Relaxed structures from a DFT study of one Ar atom in organosilicate glass (SiCOH) with one methyl group to each Si (modelled as Si22C22O33H66)

They can include metastable forms, forms that only their symmetry keeps from distorting, and reference structures, such as a clean host or a free molecule. Many lattices were held, and may come from another functional. Learned potentials proposed many of the starting structures, and made any amorphous part.

A cell of the film with one added Ar (1 Ar, 22 C, 66 H, 33 O and 22 Si atoms), relaxed in r2SCAN+rVV10:
144
Lattice="11.0894 -0.0019 -0.0105 -0.0254 12.0279 0.3979 -0.02 0.3939 12.4046" pbc="T T T"
H 0.492 1.928 0.134
C 0.492 3.022 0.125
H 10.547 3.35 0.235
H 5.199 1.167 0.252
O 5.102 4.967 0.337
C 5.643 2.143 0.476
O 6.017 7.31 1.006
H 3.825 9.562 0.982
O 3.149 3.352 1.053
Si 6.222 8.94 1.052
H 5.915 2.148 1.536
Si 1.596 3.635 1.459
Si 5.128 6.064 1.542
Si 2.026 6.708 1.593
C 4.673 9.772 1.644
O 1.363 5.227 1.729
H 4.815 10.859 1.681
O 3.624 6.597 1.83
H 9.588 7.066 2.057
O 7.435 9.255 2.101
H 10.533 12.026 2.119
H 9.585 2.527 2.182
H 8.021 3.34 2.167
H 9.519 4.294 2.159
H 0.757 10.852 2.224
H 0.317 8.238 2.468
C 9.038 3.398 2.563
H 0.905 0.362 2.708
H 8.127 6.284 2.655
H 4.406 9.438 2.652
H 6.643 4.628 2.844
C 1.291 7.875 2.804
C 0.195 11.595 2.8
O 1.294 2.855 2.852
C 8.926 6.977 2.92
H 1.942 8.745 2.937
H 7.46 12.09 2.909
C 5.782 5.261 3.066
Si 8.264 8.634 3.348
H 6.11 0.698 3.429
H 4.999 4.614 3.48
H 9.501 6.531 3.733
O 9.499 9.621 3.667
H 1.149 7.418 3.788
H 6.088 5.956 3.851
C 6.937 12.044 3.871
H 6.548 11.029 3.986
Si 10.447 10.807 4.229
Si 9.118 3.342 4.406
Si 1.135 2.934 4.473
O 7.252 8.579 4.637
H 2.001 5.224 4.722
O 10.679 3.228 4.846
Ar 4.046 7.524 4.761
Si 8.088 0.479 4.856
O 8.25 2.087 4.941
H 4.043 11.925 4.935
H 3.279 4.031 4.988
O 1.532 1.471 5.061
H 4.606 1.484 5.108
O 8.496 4.655 5.125
O 9.544 11.877 5.051
C 2.221 4.251 5.174
O 0.433 10.173 5.278
C 4.164 0.531 5.425
H 10.504 7.086 5.592
Si 2.515 0.815 6.18
H 0.078 5.57 6.248
Si 7.362 8.281 6.234
H 2.092 4.334 6.258
Si 8.738 5.567 6.446
C 10.412 6.344 6.393
H 1.695 7.853 6.363
O 7.551 6.684 6.468
H 4.849 12.085 6.505
O 7.442 12.008 6.673
O 8.706 9.041 6.76
H 5.47 9.776 6.765
Si 0.943 10.146 6.82
H 3.008 8.848 7.014
C 1.941 8.625 7.095
O 1.842 11.46 7.123
H 5.112 8.088 7.198
C 5.889 8.855 7.18
H 10.645 6.845 7.335
O 2.655 1.826 7.449
O 8.578 4.64 7.771
H 3.55 5.957 7.823
H 4.705 4.624 7.947
O 10.776 10.195 7.851
O 8.823 1.281 8.145
H 1.742 8.221 8.089
H 6.182 9.056 8.218
Si 9.317 9.583 8.155
H 5.697 1.365 8.336
Si 7.714 12.133 8.27
C 4.185 5.399 8.522
O 0.269 1.845 8.567
C 6.154 0.454 8.741
Si 1.848 2.09 8.84
O 8.346 10.714 8.786
H 4.941 6.084 8.917
H 5.409 11.665 9.021
O 2.05 3.66 9.222
O 9.387 8.369 9.22
Si 9.902 1.753 9.266
H 3.709 8.321 9.337
Si 8.882 4.669 9.368
O 9.999 5.822 9.662
H 6.314 0.607 9.814
O 9.482 3.227 9.807
Si 3.155 4.663 9.859
H 6.559 4.304 10.095
O 0.681 7.728 10.103
C 2.489 0.964 10.155
H 3.579 1.035 10.224
H 6.976 6.021 10.155
Si 10.189 7.344 10.194
C 7.359 5.011 10.341
H 2.198 11.956 10.313
C 3.45 8.447 10.39
H 3.233 9.507 10.562
C 9.922 0.553 10.67
O 2.388 5.811 10.722
H 10.142 11.578 10.706
O 4.038 3.79 10.919
Si 2.043 7.388 10.924
H 4.33 8.18 10.988
H 2.076 1.204 11.141
H 5.896 9.926 11.069
H 8.942 0.5 11.158
H 10.655 0.827 11.432
H 7.555 4.932 11.416
H 7.558 9.402 11.371
H 0.809 3.753 11.545
C 6.716 9.958 11.794
C 9.59 7.472 11.926
H 7.031 11.003 11.885
H 8.515 7.287 12.014
H 6.542 2.637 12.292
H 9.807 8.455 12.358
Si 4.434 3.887 12.494
H 10.11 6.717 12.529
O 1.738 7.66 12.494

A cell of the film (22 C, 66 H, 33 O and 22 Si atoms), relaxed in r2SCAN+rVV10:
143
Lattice="11.0894 -0.0019 -0.0105 -0.0254 12.0279 0.3979 -0.02 0.3939 12.4046" pbc="T T T"
Si 4.73 3.523 0.137
H 0.982 1.761 0.248
C 5.837 2.054 0.182
O 1.322 7.089 0.31
C 0.799 2.832 0.378
O 5.56 4.85 0.605
H 10.844 2.95 0.667
O 6.154 7.372 0.976
Si 6.351 9 1.093
H 6.204 1.875 1.197
O 3.49 3.321 1.172
O 3.68 6.586 1.269
H 3.969 9.521 1.411
Si 5.228 6.157 1.522
Si 1.946 3.492 1.653
Si 2.101 6.579 1.651
H 8.948 2.5 1.877
H 9.405 4.214 1.856
H 10.055 7.137 1.905
O 7.731 9.262 1.937
O 1.637 5.059 1.993
C 4.886 9.725 1.977
H 4.983 10.811 2.082
H 10.602 12.042 2.11
H 7.728 3.745 2.167
H 8.517 6.319 2.198
H 0.859 10.906 2.21
C 8.773 3.473 2.353
C 9.275 6.964 2.65
H 0.965 0.415 2.701
H 2.002 8.726 2.836
C 0.276 11.631 2.79
H 7.445 12.053 2.873
O 1.781 2.675 3.048
H 4.765 9.302 2.981
C 1.785 7.683 3.087
Si 8.53 8.56 3.167
C 5.482 5.783 3.308
H 0.755 7.636 3.449
H 6.092 0.568 3.454
H 9.718 6.425 3.49
H 4.866 4.92 3.59
H 6.52 5.55 3.567
O 9.705 9.546 3.66
H 5.177 6.631 3.931
H 2.445 7.409 3.919
C 6.972 11.982 3.859
H 6.669 10.94 3.997
Si 9.119 3.371 4.162
Si 10.557 10.808 4.214
O 10.713 3.282 4.448
O 7.45 8.339 4.375
Si 1.191 2.901 4.554
Si 8.148 0.488 4.795
O 8.349 2.093 4.782
O 8.542 4.687 4.919
H 2.101 5.169 4.875
H 4.413 1.459 5.043
O 9.578 11.822 5.016
H 3.821 11.878 4.974
O 1.345 1.485 5.336
O 0.573 10.247 5.273
C 4.014 0.515 5.432
C 2.154 4.219 5.418
H 3.209 3.932 5.489
H 10.365 7.343 5.568
H 0.097 5.788 5.766
Si 7.336 8.17 5.988
C 10.418 6.437 6.181
H 4.898 8.036 6.171
H 5.454 9.724 6.225
Si 2.437 0.802 6.336
Si 8.802 5.548 6.273
H 1.795 4.376 6.44
O 7.573 6.614 6.409
H 1.742 7.868 6.359
H 4.762 12.1 6.463
C 5.673 8.705 6.558
O 8.521 9.077 6.636
O 7.487 12.118 6.633
Si 0.934 10.135 6.855
C 1.932 8.611 7.139
H 3 8.843 7.137
H 10.748 6.73 7.182
O 1.791 11.441 7.305
O 8.766 4.534 7.542
O 2.712 1.793 7.602
H 5.614 8.685 7.653
O 10.664 10.121 7.738
H 3.236 6.077 7.907
H 4.595 4.953 8.037
Si 9.188 9.549 8.03
O 9.008 1.199 8.115
H 1.678 8.16 8.102
Si 7.777 12.178 8.229
H 5.851 1.555 8.29
C 3.967 5.649 8.602
C 6.258 0.629 8.712
O 8.266 10.694 8.711
O 0.39 1.769 8.816
Si 1.967 2.063 9.028
H 4.607 6.462 8.959
O 9.242 8.296 9.04
H 5.462 11.883 9.017
Si 8.88 4.612 9.166
Si 9.95 1.719 9.334
O 2.143 3.632 9.415
O 9.932 5.8 9.537
H 6.517 4.154 9.648
H 6.826 5.889 9.559
O 9.476 3.219 9.737
H 3.311 8.65 9.7
H 6.437 0.791 9.78
C 7.234 4.937 9.915
Si 3.102 4.807 9.992
Si 9.954 7.315 10.118
C 2.71 0.945 10.294
O 0.424 7.77 10.257
H 3.787 1.121 10.367
H 2.534 11.933 10.381
C 9.803 0.61 10.801
O 2.185 5.862 10.827
C 3.095 8.585 10.77
O 4.153 4.124 11.03
H 7.287 4.985 11.007
H 10.1 11.621 10.951
Si 1.735 7.396 11.138
H 2.83 9.588 11.121
H 8.77 0.553 11.161
H 7.349 9.734 11.246
H 5.614 10.088 11.237
H 2.275 1.072 11.289
H 4.008 8.276 11.289
H 10.421 0.973 11.629
H 8.002 7.264 11.615
C 9.082 7.393 11.725
H 0.906 3.722 11.815
C 6.531 10.164 11.83
H 6.685 2.591 11.933
H 6.747 11.231 11.962
H 9.258 8.343 12.24
H 5.283 1.549 12.258
H 9.446 6.592 12.375

A cell of the film with one added Ar (1 Ar, 22 C, 66 H, 33 O and 22 Si atoms), relaxed in r2SCAN+rVV10:
144
Lattice="11.7805 -0.0868 0.4694 -0.0951 12.0112 -0.5051 0.4679 -0.5009 11.1745" pbc="T T T"
O 1.017 5.582 0.16
O 10.81 7.181 0.153
O 0.885 10.706 0.273
C 10.538 0.244 0.579
H 11.005 1.233 0.576
H 7.86 9.456 0.618
Si 2.471 10.796 0.643
H 9.959 3.408 0.691
Si 2.521 5.682 0.793
H 2.729 1.219 0.881
H 5.51 8.824 0.929
H 9.279 5.01 0.992
C 8.716 8.928 1.049
O 2.791 7.24 1.136
H 7.207 11.71 1.069
O 7.043 2.726 1.176
H 4.2 0.53 1.54
C 9.552 4.063 1.47
H 10.207 0.035 1.602
C 3.108 0.484 1.597
H 8.326 8.065 1.599
H 5.643 7.306 1.821
H 9.196 9.603 1.76
C 5.269 8.335 1.879
O 2.765 9.773 1.872
H 0.807 1.65 2.115
H 2.575 3.567 2.081
C 6.757 11.847 2.057
H 10.366 4.276 2.167
Si 3.441 8.317 2.182
Si 8.096 3.283 2.302
C 2.724 4.63 2.293
H 6.016 0.53 2.441
H 6.364 10.888 2.404
H 2.805 0.782 2.605
H 3.754 4.744 2.653
H 5.82 8.844 2.676
C 0.167 2.136 2.853
H 0.416 3.2 2.881
H 6.909 5.366 2.922
H 10.91 1.96 2.991
H 11.258 9.133 3.005
H 2.049 4.917 3.106
O 8.601 1.989 3.175
C 7.151 4.421 3.422
O 9.235 11.582 3.439
Si 8.058 0.564 3.736
H 6.21 3.942 3.714
H 9.784 8.532 3.787
C 3.041 7.847 3.926
C 10.679 9.141 3.936
H 1.961 7.738 4.076
H 3.416 11.169 4.126
H 3.515 6.897 4.191
H 7.698 4.648 4.342
H 4.691 0.464 4.467
Si 0.3 1.397 4.524
Ar 10.399 5.681 4.516
Si 10.284 10.858 4.459
O 11.661 11.719 4.484
H 3.405 8.601 4.633
H 11.283 8.661 4.714
H 7.519 8.797 4.936
O 1.784 1.585 5.147
H 4.018 4.812 5.057
C 4.085 -0.092 5.189
O 7.331 0.8 5.175
H 6.703 10.324 5.311
H 0.873 4.689 5.359
H 1.39 9.827 5.373
H 4.671 11.403 5.367
H 5.504 5.477 5.759
C 7.177 9.442 5.755
O 10.977 2.042 5.926
C 4.542 5.012 5.996
O 9.618 10.885 5.956
Si 2.949 1.011 6.126
H 6.414 8.891 6.313
O 6.262 2.867 6.432
C 1.182 4.896 6.388
H 1.778 5.813 6.38
H 7.754 6.553 6.356
C 1.07 9.649 6.404
Si 7.208 1.57 6.583
H 3.949 5.729 6.568
H 1.205 8.587 6.625
O 3.691 2.328 6.716
H 1.823 4.068 6.706
Si 8.602 9.948 6.821
Si 4.831 3.457 6.94
H 11.779 9.775 6.932
O 8.641 2.032 7.126
Si 10.222 2.305 7.332
H 8.294 5.149 7.284
O 9.449 8.667 7.332
O 2.284 0.204 7.374
C 8.014 6.202 7.361
Si 1.983 10.751 7.556
O 6.514 0.568 7.658
O 10.365 3.891 7.657
O 10.85 6.478 7.698
H 5.25 7.805 7.821
O 3.447 10.122 7.915
Si 11.503 5.004 7.955
H 7.12 6.271 7.986
Si 9.421 7.197 8.027
O 8.1 10.794 8.126
H 10.76 0.226 8.512
O 4.88 3.785 8.53
H 1.416 7.641 8.536
C 10.882 1.295 8.71
C 5.353 8.175 8.846
H 11.945 1.486 8.887
H 7.564 3.755 8.892
H 2.754 6.529 8.899
O 1.165 10.993 8.938
Si 6.986 -0.201 9.012
H 6.423 8.249 9.076
Si 4.528 9.809 9.089
O 5.633 11.004 9.096
H 2.026 2.936 9.229
C 1.924 7.096 9.338
H 2.877 1.401 9.448
O 11.918 4.844 9.528
H 4.926 7.419 9.513
H 10.337 1.529 9.629
O 9.337 7.387 9.642
C 2.733 2.398 9.87
C 7.875 3.711 9.937
Si 4.314 3.332 9.99
H 8.967 3.67 9.959
H 2.345 7.827 10.032
O 7.509 0.859 10.113
Si 0.74 5.957 10.178
O 11.244 9.107 10.322
H 7.567 4.653 10.409
O 3.799 9.801 10.531
O 5.457 2.429 10.719
Si 12.084 10.449 10.706
H 2.25 2.298 10.849
Si 7.081 2.288 10.792
O 4.078 4.707 10.844
Si 10.295 7.898 10.863
H 10.125 -0.225 11.105

A cell of the film with one added Ar (1 Ar, 22 C, 66 H, 33 O and 22 Si atoms), relaxed in r2SCAN+rVV10:
144
Lattice="11.7805 -0.0868 0.4694 -0.0951 12.0112 -0.5051 0.4679 -0.5009 11.1745" pbc="T T T"
O 1.078 5.662 0.097
Ar 6.234 6.728 0.21
O 0.787 11.023 0.236
C 10.318 0.318 0.449
H 10.705 1.34 0.403
Si 2.621 5.624 0.636
Si 2.345 10.812 0.65
H 7.853 9.371 0.696
O 3.105 7.126 1.016
H 7.381 11.79 0.997
C 8.766 8.919 1.096
H 3.274 1.109 1.198
O 7.345 2.724 1.207
H 10.331 3.651 1.212
H 9.409 5.152 1.319
H 9.991 0.127 1.476
H 5.421 9.1 1.648
H 8.472 8.05 1.694
O 2.363 9.567 1.693
H 2.63 3.447 1.816
H 9.236 9.649 1.758
C 3.215 0.283 1.914
C 9.695 4.25 1.872
H 0.76 1.322 1.977
C 2.811 4.492 2.081
H 4.242 0.005 2.168
Si 3.173 8.246 2.206
H 6.154 0.612 2.304
H 6.458 10.951 2.266
H 3.844 4.558 2.446
C 6.969 -0.098 2.464
Si 8.197 3.338 2.46
C 4.936 8.702 2.544
H 0.532 2.979 2.577
C 0.195 1.944 2.674
H 10.313 4.572 2.718
H 2.732 0.636 2.826
H 10.924 1.825 2.855
H 2.143 4.746 2.91
H 6.81 5.33 2.878
H 5.518 7.839 2.885
H 11.307 9.099 3.074
H 4.984 9.466 3.328
O 8.645 2.043 3.365
O 9.291 11.566 3.397
C 7.085 4.438 3.453
H 1.329 7.29 3.562
Si 8.111 0.555 3.74
H 6.166 3.912 3.73
C 2.371 7.579 3.731
H 9.797 8.514 3.8
C 10.692 9.117 3.981
H 2.915 6.699 4.088
H 3.452 11.104 4.293
Si 0.321 1.381 4.412
H 7.568 4.76 4.382
H 2.387 8.318 4.537
Si 10.283 10.842 4.472
H 4.754 0.369 4.565
O 11.648 11.719 4.557
H 11.258 8.638 4.785
H 7.472 8.878 4.841
O 1.825 1.591 4.99
H 4.118 4.944 5.08
O 7.338 0.631 5.176
H 0.739 5.018 5.191
C 4.102 -0.107 5.302
H 1.245 9.931 5.361
H 6.569 10.301 5.363
H 4.637 11.452 5.569
C 7.111 9.42 5.723
O 11.046 2.162 5.755
H 5.534 5.577 5.938
O 9.544 10.876 5.934
Si 2.912 1.065 6.077
C 4.579 5.059 6.066
O 6.203 2.781 6.182
C 1.143 5.056 6.21
H 6.403 8.77 6.244
H 1.778 5.944 6.279
H 1.763 4.167 6.355
C 1.008 9.707 6.405
Si 7.227 1.571 6.482
H 7.622 6.561 6.482
H 1.259 8.661 6.601
O 3.625 2.402 6.66
H 3.927 5.689 6.676
Si 8.527 9.934 6.793
O 8.66 2.169 6.876
Si 4.869 3.425 6.858
H 11.706 9.72 6.995
Si 10.247 2.364 7.15
O 2.146 0.313 7.298
H 8.252 5.149 7.336
O 9.383 8.662 7.304
C 7.958 6.195 7.458
Si 1.877 10.878 7.523
O 10.432 3.918 7.578
O 6.602 0.699 7.7
O 10.809 6.515 7.683
H 5.061 7.935 7.784
Si 11.534 5.066 7.873
O 3.356 10.306 7.911
Si 9.383 7.215 8.043
H 10.911 0.208 8.098
H 7.106 6.23 8.143
O 8.02 10.761 8.108
C 10.833 1.234 8.468
O 5.117 3.604 8.452
H 1.423 7.8 8.555
H 11.816 1.531 8.847
H 2.771 6.669 8.815
C 5.249 8.321 8.79
H 8.073 3.591 8.883
H 6.333 8.401 8.929
O 1.023 11.131 8.874
Si 6.988 -0.157 9.026
Si 4.438 9.956 9.073
O 5.56 11.14 9.075
H 2.375 2.352 9.181
H 10.131 1.229 9.305
C 1.95 7.204 9.306
O 12.018 4.898 9.427
H 4.879 7.578 9.502
H 3.496 1.043 9.57
O 9.335 7.456 9.651
C 3.151 2.033 9.883
Si 4.543 3.236 9.928
C 8.37 3.53 9.931
H 9.431 3.269 9.965
H 2.388 7.889 10.037
Si 0.793 6.013 10.103
O 7.582 0.807 10.176
O 11.249 9.165 10.349
H 8.274 4.529 10.36
O 3.697 9.937 10.511
O 4.048 4.637 10.59
Si 11.969 10.594 10.656
Si 7.362 2.294 10.835
O 5.771 2.639 10.809
H 2.683 1.934 10.868
Si 10.316 7.933 10.865
H 9.915 -0.254 10.965
O 11.307 6.696 11.257

A cell of the film with one added Ar (1 Ar, 22 C, 66 H, 33 O and 22 Si atoms), relaxed in r2SCAN+rVV10:
144
Lattice="11.7805 -0.0868 0.4694 -0.0951 12.0112 -0.5051 0.4679 -0.5009 11.1745" pbc="T T T"
O 1.055 5.591 -0.018
O 0.828 10.719 0.27
C 10.448 0.2 0.572
H 10.914 1.189 0.591
H 10.235 3.278 0.741
Si 2.494 5.695 0.737
H 7.837 9.248 0.715
Si 2.408 10.801 0.665
H 9.538 4.894 0.902
H 5.458 8.959 0.933
H 2.823 1.238 1.006
O 2.793 7.253 1.06
C 8.742 8.75 1.074
H 7.416 11.64 1.079
O 7.2 2.802 1.212
C 9.796 3.983 1.455
H 10.106 -0.026 1.588
H 8.43 7.855 1.623
C 3.086 0.443 1.709
H 4.18 0.395 1.733
H 5.651 7.403 1.747
H 9.238 9.427 1.773
C 5.233 8.411 1.855
O 2.674 9.747 1.872
H 0.76 1.465 2.112
H 2.402 3.649 2.127
Si 3.406 8.312 2.145
H 6.162 0.544 2.245
H 10.577 4.262 2.168
Si 8.292 3.333 2.314
C 2.49 4.724 2.297
H 6.42 10.931 2.367
C 6.962 -0.152 2.506
H 2.743 0.719 2.708
H 5.757 8.9 2.682
C 0.155 1.997 2.847
H 0.427 3.054 2.824
H 3.435 4.893 2.822
H 6.98 5.379 2.798
H 10.888 1.831 3.021
H 1.682 5.039 2.964
H 11.179 9.069 3.1
O 8.646 2.037 3.256
C 7.586 4.679 3.386
Ar 4.866 2.669 3.461
O 9.252 11.608 3.488
Si 8.083 0.596 3.753
H 8.408 5.249 3.835
C 3.015 7.81 3.883
H 9.692 8.514 3.895
H 1.938 7.677 4.029
C 10.601 9.106 4.031
H 6.971 4.293 4.204
H 3.514 6.877 4.16
H 3.366 11.046 4.258
Si 0.329 1.326 4.54
Si 10.257 10.847 4.524
H 3.354 8.581 4.586
O 11.667 11.653 4.561
H 4.778 0.208 4.653
H 11.195 8.627 4.817
H 7.461 8.9 4.915
H 0.47 4.915 5.014
O 1.84 1.52 5.096
O 7.285 0.8 5.164
H 4.023 4.86 5.179
C 4.063 -0.251 5.339
H 1.295 9.894 5.373
H 6.63 10.399 5.356
H 4.532 11.206 5.59
C 7.112 9.504 5.762
H 1.639 5.857 5.949
O 11.053 2.015 5.961
C 0.986 4.98 5.979
O 9.568 10.919 6.008
H 1.607 4.084 6.083
H 5.378 5.585 6.066
Si 2.941 0.961 6.157
C 4.452 5.011 6.173
H 7.697 6.531 6.306
H 6.355 8.919 6.293
O 6.25 2.88 6.435
C 1.102 9.601 6.409
H 1.437 8.568 6.535
Si 7.204 1.584 6.573
O 3.689 2.276 6.739
H 3.747 5.611 6.756
Si 8.538 9.971 6.844
Si 4.815 3.41 7.005
H 11.799 9.533 7.035
O 8.657 2.048 7.052
Si 10.229 2.31 7.321
H 8.221 5.136 7.254
C 7.95 6.193 7.317
O 9.374 8.668 7.307
O 2.178 0.223 7.393
O 10.357 3.904 7.613
O 10.788 6.5 7.628
Si 1.935 10.761 7.571
O 6.543 0.607 7.691
Si 11.501 5.04 7.771
H 5.168 7.877 7.846
H 7.054 6.277 7.939
Si 9.353 7.19 7.981
O 3.426 10.212 7.951
O 8.053 10.781 8.178
H 1.438 7.769 8.478
H 10.723 0.255 8.557
O 4.921 3.654 8.606
C 10.826 1.328 8.747
O 0.341 4.959 8.802
H 2.821 6.712 8.833
C 5.358 8.277 8.846
H 7.595 3.749 8.9
O 1.083 10.972 8.934
H 11.88 1.53 8.965
H 6.442 8.379 8.975
Si 6.986 -0.157 9.059
Si 4.508 9.895 9.122
O 5.597 11.108 9.153
H 2.115 2.77 9.286
C 1.949 7.214 9.27
H 2.99 1.27 9.615
H 10.238 1.569 9.637
O 9.266 7.379 9.595
H 5.009 7.532 9.569
C 7.912 3.735 9.945
C 2.809 2.284 9.981
H 9.006 3.713 9.961
Si 0.802 5.972 9.996
H 2.309 7.928 10.013
Si 4.368 3.257 10.085
O 7.563 0.886 10.152
O 11.195 9.068 10.328
H 7.592 4.683 10.396
O 3.764 9.849 10.555
Si 12.014 10.424 10.705
Si 7.165 2.317 10.849
Si 10.265 7.82 10.808
H 2.296 2.22 10.947
O 5.536 2.421 10.853
O 4.121 4.652 10.898
H 10.045 -0.262 11.084
O 11.266 6.575 11.134

A cell of the film with one added Ar (1 Ar, 22 C, 66 H, 33 O and 22 Si atoms), relaxed in r2SCAN+rVV10:
144
Lattice="11.7805 -0.0868 0.4694 -0.0951 12.0112 -0.5051 0.4679 -0.5009 11.1745" pbc="T T T"
O 10.796 7.199 0.147
O 1.011 5.612 0.161
O 0.875 10.683 0.263
C 10.539 0.25 0.594
H 11.01 1.238 0.585
H 7.845 9.483 0.587
Si 2.46 10.791 0.635
H 9.945 3.412 0.675
Si 2.518 5.699 0.786
H 2.686 1.214 0.854
H 9.262 5.014 0.975
C 8.693 8.95 1.028
O 2.812 7.253 1.132
H 5.539 8.823 1.05
H 7.167 11.726 1.059
O 7.022 2.737 1.164
H 4.168 0.55 1.515
C 9.536 4.067 1.454
H 10.219 0.043 1.62
C 3.077 0.489 1.574
H 8.293 8.093 1.58
H 9.174 9.624 1.739
O 2.759 9.784 1.874
H 5.637 7.319 1.972
C 5.256 8.347 1.995
H 0.801 1.71 2.12
H 2.553 3.583 2.07
H 10.349 4.282 2.151
Si 3.416 8.325 2.21
Si 8.08 3.288 2.287
C 2.712 4.644 2.284
H 5.983 0.542 2.445
H 6.334 10.899 2.397
C 6.82 -0.153 2.557
H 2.772 0.789 2.58
H 3.743 4.747 2.647
H 5.765 8.871 2.811
C 0.148 2.171 2.863
H 0.382 3.238 2.915
H 6.916 5.378 2.923
H 10.895 1.987 2.992
H 11.252 9.142 2.991
H 2.038 4.935 3.096
O 8.584 1.99 3.156
C 7.147 4.426 3.415
O 9.207 11.581 3.425
Si 8.036 0.571 3.724
H 6.2 3.956 3.704
H 9.77 8.538 3.753
C 2.942 7.849 3.933
C 10.663 9.147 3.916
H 1.856 7.751 4.042
H 3.396 11.17 4.126
H 3.397 6.893 4.211
H 7.696 4.64 4.337
Si 10.265 10.863 4.44
H 4.664 0.468 4.452
Si 0.281 1.404 4.521
Ar 10.383 5.692 4.503
H 3.286 8.596 4.658
H 11.256 8.663 4.699
H 7.523 8.827 4.899
O 11.734 -0.284 4.961
H 4.011 4.821 5.041
O 1.764 1.583 5.145
C 4.067 -0.087 5.181
O 7.318 0.813 5.167
H 6.677 10.327 5.312
H 0.857 4.703 5.356
H 1.333 9.868 5.373
H 4.661 11.412 5.355
H 5.494 5.486 5.749
C 7.169 9.444 5.734
O 10.959 2.035 5.936
O 9.606 10.888 5.941
C 4.531 5.022 5.983
Si 2.935 1.017 6.121
H 7.747 6.552 6.34
H 6.419 8.864 6.28
O 6.249 2.877 6.426
C 1.168 4.898 6.386
H 1.767 5.814 6.386
C 1.042 9.667 6.408
Si 7.192 1.578 6.577
H 3.935 5.739 6.552
H 1.199 8.603 6.607
O 3.676 2.338 6.7
H 1.806 4.066 6.696
Si 8.589 9.952 6.806
Si 4.816 3.467 6.928
H 11.75 9.775 6.966
O 8.623 2.038 7.128
Si 10.204 2.303 7.34
H 8.281 5.149 7.275
C 8.002 6.204 7.347
O 9.435 8.67 7.32
O 2.278 0.214 7.376
O 6.494 0.572 7.646
Si 1.969 10.762 7.557
O 10.355 3.889 7.664
O 10.836 6.479 7.69
H 5.228 7.811 7.797
O 3.43 10.124 7.912
Si 11.491 5.007 7.955
H 7.105 6.275 7.967
Si 9.408 7.2 8.015
O 8.085 10.8 8.108
H 10.724 0.224 8.526
O 4.86 3.795 8.518
H 1.399 7.668 8.535
C 10.855 1.292 8.721
C 5.341 8.176 8.822
H 11.92 1.475 8.898
H 7.542 3.765 8.88
H 2.732 6.543 8.879
O 1.157 11.009 8.942
Si 6.969 -0.197 9
H 6.413 8.253 9.041
Si 4.516 9.807 9.082
O 5.62 11.004 9.085
H 2.009 2.95 9.21
C 1.91 7.114 9.329
H 2.848 1.412 9.451
O 11.907 4.857 9.529
H 4.923 7.417 9.491
H 10.311 1.533 9.639
O 9.321 7.392 9.629
C 2.71 2.415 9.861
C 7.854 3.718 9.926
H 8.946 3.675 9.947
Si 4.296 3.342 9.978
H 2.344 7.836 10.024
O 7.489 0.863 10.102
Si 0.729 5.977 10.174
O 11.225 9.12 10.304
H 7.547 4.659 10.4
O 3.796 9.793 10.528
O 5.436 2.433 10.704
Si 12.074 10.452 10.704
H 2.223 2.331 10.839
Si 7.06 2.293 10.779
O 4.066 4.718 10.831
Si 10.277 7.91 10.849
H 10.119 -0.214 11.13
